Relaxed structures from a DFT study of F on N's site in a stack of orthorhombic Hf0.5Zr0.5O2 between TiN(111) electrodes with 5.6 more O per nm²

They can include metastable forms and reference structures, such as a clean host or a free molecule. Learned potentials proposed many of the starting structures, and made any amorphous part.

A periodic cell (FHf36N59O162Ti80Zr36), relaxed in r2SCAN:
374
Lattice="15.1531 0 0 0 10.5307 0 -0.4786 1.3889 25.1728" pbc="T T T"
Ti 1.733 2.499 0.025
Ti 7.711 2.514 0.016
Ti 4.69 2.562 0.019
Ti 9.206 5.092 0.033
Ti 12.304 5.245 0.016
Ti 1.706 7.787 0.038
Ti 4.679 7.836 0.013
Ti 7.746 7.785 0.009
Ti 10.739 7.81 0.017
Ti 3.175 10.363 0.044
Ti 9.216 10.354 0.039
Ti 3.211 5.134 0.076
N 13.774 0.842 1.035
N 12.261 3.454 1
N 1.68 0.773 1.122
N 4.714 0.792 1.106
N 7.712 0.778 1.126
N 10.731 0.776 1.102
N 0.193 3.441 1.067
N 6.211 3.429 1.116
N 1.658 6.013 1.102
N 7.711 6.048 1.125
N 10.766 6.019 1.075
N 4.713 6.065 1.135
N 13.789 6.079 1.121
N 0.144 8.701 1.062
N 6.224 8.693 1.104
N 12.28 8.717 1.074
N 3.207 3.402 1.159
N 9.201 3.37 1.159
N 9.234 8.639 1.153
N 3.188 8.656 1.164
Ti 13.799 4.308 2.243
Ti 13.786 9.617 2.24
Ti 9.241 1.647 2.301
Ti 0.118 1.658 2.251
Ti 3.201 1.651 2.278
Ti 6.222 1.676 2.316
Ti 12.276 1.688 2.261
Ti 1.668 4.285 2.303
Ti 4.72 4.29 2.323
Ti 7.703 4.288 2.316
Ti 10.736 4.276 2.27
Ti 0.152 6.92 2.269
Ti 3.186 6.917 2.305
Ti 6.214 6.938 2.328
Ti 9.253 6.92 2.304
Ti 12.282 6.942 2.31
Ti 1.679 9.572 2.314
Ti 4.715 9.572 2.292
Ti 7.719 9.556 2.313
Ti 10.748 9.568 2.282
N 10.756 2.543 3.53
N 1.658 2.563 3.525
N 13.782 2.561 3.5
N 0.143 5.185 3.529
N 12.276 5.182 3.52
N 10.758 7.811 3.543
N 13.774 7.822 3.507
N 12.275 10.462 3.513
N 4.709 2.532 3.561
N 7.728 2.526 3.571
N 3.187 5.175 3.561
N 6.213 5.154 3.576
N 9.237 5.156 3.552
N 1.656 7.831 3.56
N 4.726 7.797 3.558
N 7.732 7.792 3.569
N 0.161 10.442 3.554
N 3.166 10.43 3.587
N 6.212 10.426 3.569
N 9.237 10.422 3.558
Ti 1.647 0.98 4.646
Ti 0 8.599 4.647
Ti 13.804 0.799 4.747
Ti 3.34 8.593 4.66
Ti 4.688 0.783 4.805
Ti 7.727 0.759 4.828
Ti 10.748 0.796 4.794
Ti 0.105 3.439 4.78
Ti 3.213 3.439 4.801
Ti 6.236 3.373 4.839
Ti 9.247 3.416 4.786
Ti 12.271 3.446 4.751
Ti 4.711 6.029 4.805
Ti 7.718 6.025 4.834
Ti 10.747 6.048 4.798
Ti 1.655 6.09 4.797
Ti 13.807 6.062 4.782
Ti 9.231 8.661 4.763
Ti 12.256 8.717 4.779
Ti 6.253 8.658 4.862
N 0.166 1.686 5.94
N 3.156 1.686 5.897
N 12.267 1.714 5.938
N 10.756 4.326 5.941
N 3.181 6.972 5.93
N 12.279 6.963 5.948
N 13.804 9.556 5.937
N 6.209 1.634 6.034
N 9.253 1.648 5.967
N 1.645 4.312 5.965
N 4.691 4.261 6.014
N 13.773 4.297 5.991
N 6.203 6.894 6.03
N 9.255 6.915 5.977
N 0.153 6.972 5.953
N 4.665 9.527 5.98
N 7.753 9.513 6.049
N 10.764 9.607 5.958
N 7.733 4.242 6.05
F 1.641 9.605 6.109
Ti 1.717 2.54 7.035
Ti 10.75 2.6 7.037
Ti 12.227 5.215 7.036
Ti 10.773 7.859 7.036
Ti 7.766 2.441 7.12
Ti 4.623 2.459 7.121
Ti 13.789 2.478 7.087
Ti 6.19 5.139 7.094
Ti 0.151 5.232 7.063
Ti 9.267 5.178 7.091
Ti 3.135 5.255 7.062
Ti 7.75 7.711 7.117
Ti 4.648 7.789 7.085
Ti 13.797 7.818 7.06
Ti 6.175 10.394 7.114
Ti 9.271 10.455 7.089
Ti 12.324 10.507 7.073
Ti 3.3 10.603 7.136
Ti 1.68 7.651 7.173
Ti -0.046 10.572 7.177
O 1.616 0.84 8.322
O 10.753 0.864 8.269
O 3.184 3.479 8.277
O 12.297 3.507 8.312
O 10.751 6.144 8.283
O 3.137 8.787 8.251
O 12.299 8.754 8.302
O 1.675 5.988 8.415
O 7.597 0.625 8.518
O 6.392 3.243 8.537
O 9.369 3.27 8.534
O -0.056 3.434 8.523
O 4.557 5.915 8.524
O 7.553 5.885 8.513
O 13.966 6.07 8.537
O 6.369 8.528 8.535
O 9.362 8.52 8.522
O -0.044 8.727 8.53
O 4.591 0.664 8.55
O 13.862 0.881 8.599
Hf 0.459 1.794 9.79
Hf 13.457 4.404 9.778
Hf 0.445 7.047 9.791
Hf 13.447 9.662 9.773
Hf 5.88 1.586 9.903
Hf 8.03 4.19 9.872
Hf 5.855 6.825 9.888
Hf 8.019 9.464 9.854
Hf 10.612 1.941 10.003
Hf 3.265 4.604 9.999
Hf 10.578 7.192 10.027
Hf 3.29 9.84 10.028
O 1.829 3.193 10.646
O 12.067 5.778 10.613
O 1.837 8.449 10.642
O 12.072 11.064 10.644
O 9.24 5.745 10.721
O 4.587 3.145 10.767
O 4.606 8.411 10.778
O 12.015 8.512 10.825
O 9.302 11.066 10.762
O 1.906 0.641 10.867
O 12.021 3.242 10.852
O 6.648 5.205 10.898
O 1.884 5.916 10.909
O 7.211 7.842 10.942
O 6.7 10.496 10.941
O 7.208 2.613 10.971
O 14.512 3.187 11.149
O 14.569 11.073 11.145
O 14.542 5.81 11.16
O 4.415 5.94 11.245
O 14.507 8.436 11.162
O 9.433 8.633 11.194
O 4.436 0.672 11.261
O 9.483 3.294 11.254
Zr 13.046 1.901 12.143
Zr 3.068 2.122 12.084
Zr 10.854 4.688 12.088
Zr 3.068 7.381 12.097
Zr 10.848 10.005 12.069
Zr 0.882 4.56 12.185
Zr 13.039 7.192 12.16
Zr 0.894 9.825 12.168
O 10.657 6.806 12.27
Zr 8.443 1.688 12.421
Zr 5.462 4.33 12.409
Zr 8.452 7.015 12.414
Zr 5.454 9.623 12.437
O 1.646 3.064 13.44
O 11.823 3.194 13.401
O 12.396 5.632 13.377
O 7.079 5.769 13.416
O 1.642 8.336 13.445
O 6.888 8.396 13.438
O 11.899 8.533 13.419
O 12.293 10.976 13.422
O 2.105 11.11 13.444
O 6.863 3.127 13.469
O 2.122 5.85 13.453
O 7.021 11.025 13.456
O 4.31 2.661 13.692
O 4.326 7.936 13.694
O 9.601 10.535 13.676
O 9.659 5.198 13.769
O 14.192 2.436 13.887
O -0.198 5.062 13.942
O 14.193 7.693 13.891
O -0.24 10.351 13.892
O 9.211 2.571 14.086
O 4.71 5.241 14.084
O 9.2 7.864 14.124
O 4.681 10.512 14.112
Hf 10.907 1.597 14.613
Hf 10.928 6.866 14.564
Hf 0.715 1.563 14.707
Hf 5.815 1.638 14.74
Hf 3.024 4.241 14.654
Hf 8.096 4.248 14.724
Hf 13.248 4.178 14.668
Hf 0.719 6.83 14.71
Hf 5.842 6.89 14.718
Hf 3.009 9.503 14.669
Hf 8.088 9.533 14.729
Hf 13.246 9.485 14.689
O 11.85 2.959 15.903
O 12.191 5.604 15.851
O 11.839 8.229 15.899
O 12.189 10.86 15.925
O 1.744 2.952 15.96
O 6.781 3 16.01
O 2.096 5.587 15.978
O 7.128 5.631 15.967
O 1.748 8.215 15.97
O 6.788 8.269 15.992
O 2.08 10.851 15.983
O 7.123 10.905 15.986
O 9.828 6.351 16.337
O 9.815 1.07 16.372
O 4.118 3.703 16.398
O 4.112 8.973 16.409
O 14.242 8.954 16.442
O -0.301 1.035 16.456
O 4.774 1.124 16.516
O 9.139 3.737 16.472
O 14.222 3.683 16.458
O -0.286 6.31 16.46
O 4.782 6.391 16.486
O 9.133 9.029 16.487
Zr 13.192 1.928 17.216
Zr 8.19 1.952 17.246
Zr 10.828 4.596 17.156
Zr 8.217 7.21 17.241
Zr 13.2 7.212 17.181
Zr 10.812 9.85 17.218
Zr 3.106 1.959 17.283
Zr 0.723 4.568 17.261
Zr 5.744 4.592 17.267
Zr 3.12 7.216 17.273
Zr 0.72 9.837 17.295
Zr 5.745 9.852 17.264
O 12.189 5.856 18.412
O 11.821 3.221 18.459
O 7.13 5.907 18.523
O 11.845 8.485 18.462
O 12.18 11.127 18.524
O 7.136 11.158 18.533
O 1.752 3.264 18.573
O 6.803 3.276 18.579
O 2.078 5.888 18.566
O 1.768 8.528 18.583
O 6.789 8.534 18.582
O 2.067 11.167 18.58
O 14.247 2.533 18.936
O 9.777 5.202 18.868
O 14.245 7.841 18.929
O 9.191 2.55 18.98
O 4.144 2.592 19.02
O -0.32 5.193 18.977
O 4.709 5.209 18.988
O 9.205 7.831 18.961
O 4.156 7.853 19.009
O -0.313 10.449 19.028
O 4.717 10.474 18.997
O 9.789 10.452 18.962
Hf 13.153 4.27 19.696
Hf 10.887 6.903 19.716
Hf 0.695 1.671 19.819
Hf 5.81 1.672 19.772
Hf 10.84 1.662 19.768
Hf 3.083 4.299 19.839
Hf 8.204 4.307 19.788
Hf 0.688 6.925 19.772
Hf 5.813 6.933 19.777
Hf 3.124 9.549 19.841
Hf 8.166 9.544 19.799
Hf 13.16 9.523 19.757
O 12.16 5.598 20.924
O 11.834 2.976 21.035
O 11.809 8.252 21.02
O 7.096 5.58 21.071
O 7.103 10.855 21.078
O 12.193 10.927 21.13
O 1.696 2.979 21.166
O 6.757 2.984 21.181
O 2.062 5.624 21.161
O 1.678 8.249 21.181
O 6.793 8.216 21.2
O 2.114 10.873 21.167
O 14.202 3.634 21.343
O 9.698 6.246 21.282
O 9.218 3.621 21.436
O -0.357 6.342 21.41
O 4.718 6.286 21.412
O 14.154 8.964 21.421
O 9.726 11.521 21.397
O 4.743 11.56 21.425
O 4.115 3.646 21.542
O 4.126 8.877 21.548
O 9.204 8.883 21.469
O -0.314 11.546 21.518
Zr 8.188 1.926 22.238
Zr 10.812 9.81 22.219
Zr 3.143 1.926 22.261
Zr 13.266 2.055 22.339
Zr 10.837 4.672 22.286
Zr 3.123 7.105 22.314
Zr 8.215 7.092 22.282
Zr 0.596 9.796 22.26
Zr 0.456 4.694 22.361
Zr 5.689 4.679 22.384
Zr 5.685 9.92 22.391
Zr 13.257 7.251 22.517
O 11.7 6.25 23.31
O 14.06 5.471 23.617
O 11.837 3.186 23.727
O 7.016 5.829 23.745
O 11.846 8.776 23.705
O -0.288 3.007 23.818
O 9.552 5.299 23.789
O -0.251 8.388 23.807
O 7.17 11.005 23.777
O 5.726 3.194 23.897
O 1.462 5.69 23.901
O 4.224 5.703 23.865
O 5.722 8.47 23.921
O 1.227 10.9 23.921
O 4.225 10.943 23.864
O 13.322 11.151 23.881
O 8.66 2.843 23.99
O 2.735 2.959 23.978
O 8.724 8.185 23.976
O 2.722 8.265 23.973
O 10.226 10.889 23.957
Ti 13.393 3.989 25.084
Ti -0.359 6.625 25.103
Ti 13.3 9.19 25.098
Ti -0.284 11.87 25.138
Ti 11.765 11.864 25.147
Ti 10.188 3.9 25.164
Ti 5.702 6.58 25.169
Ti 5.723 11.838 25.162
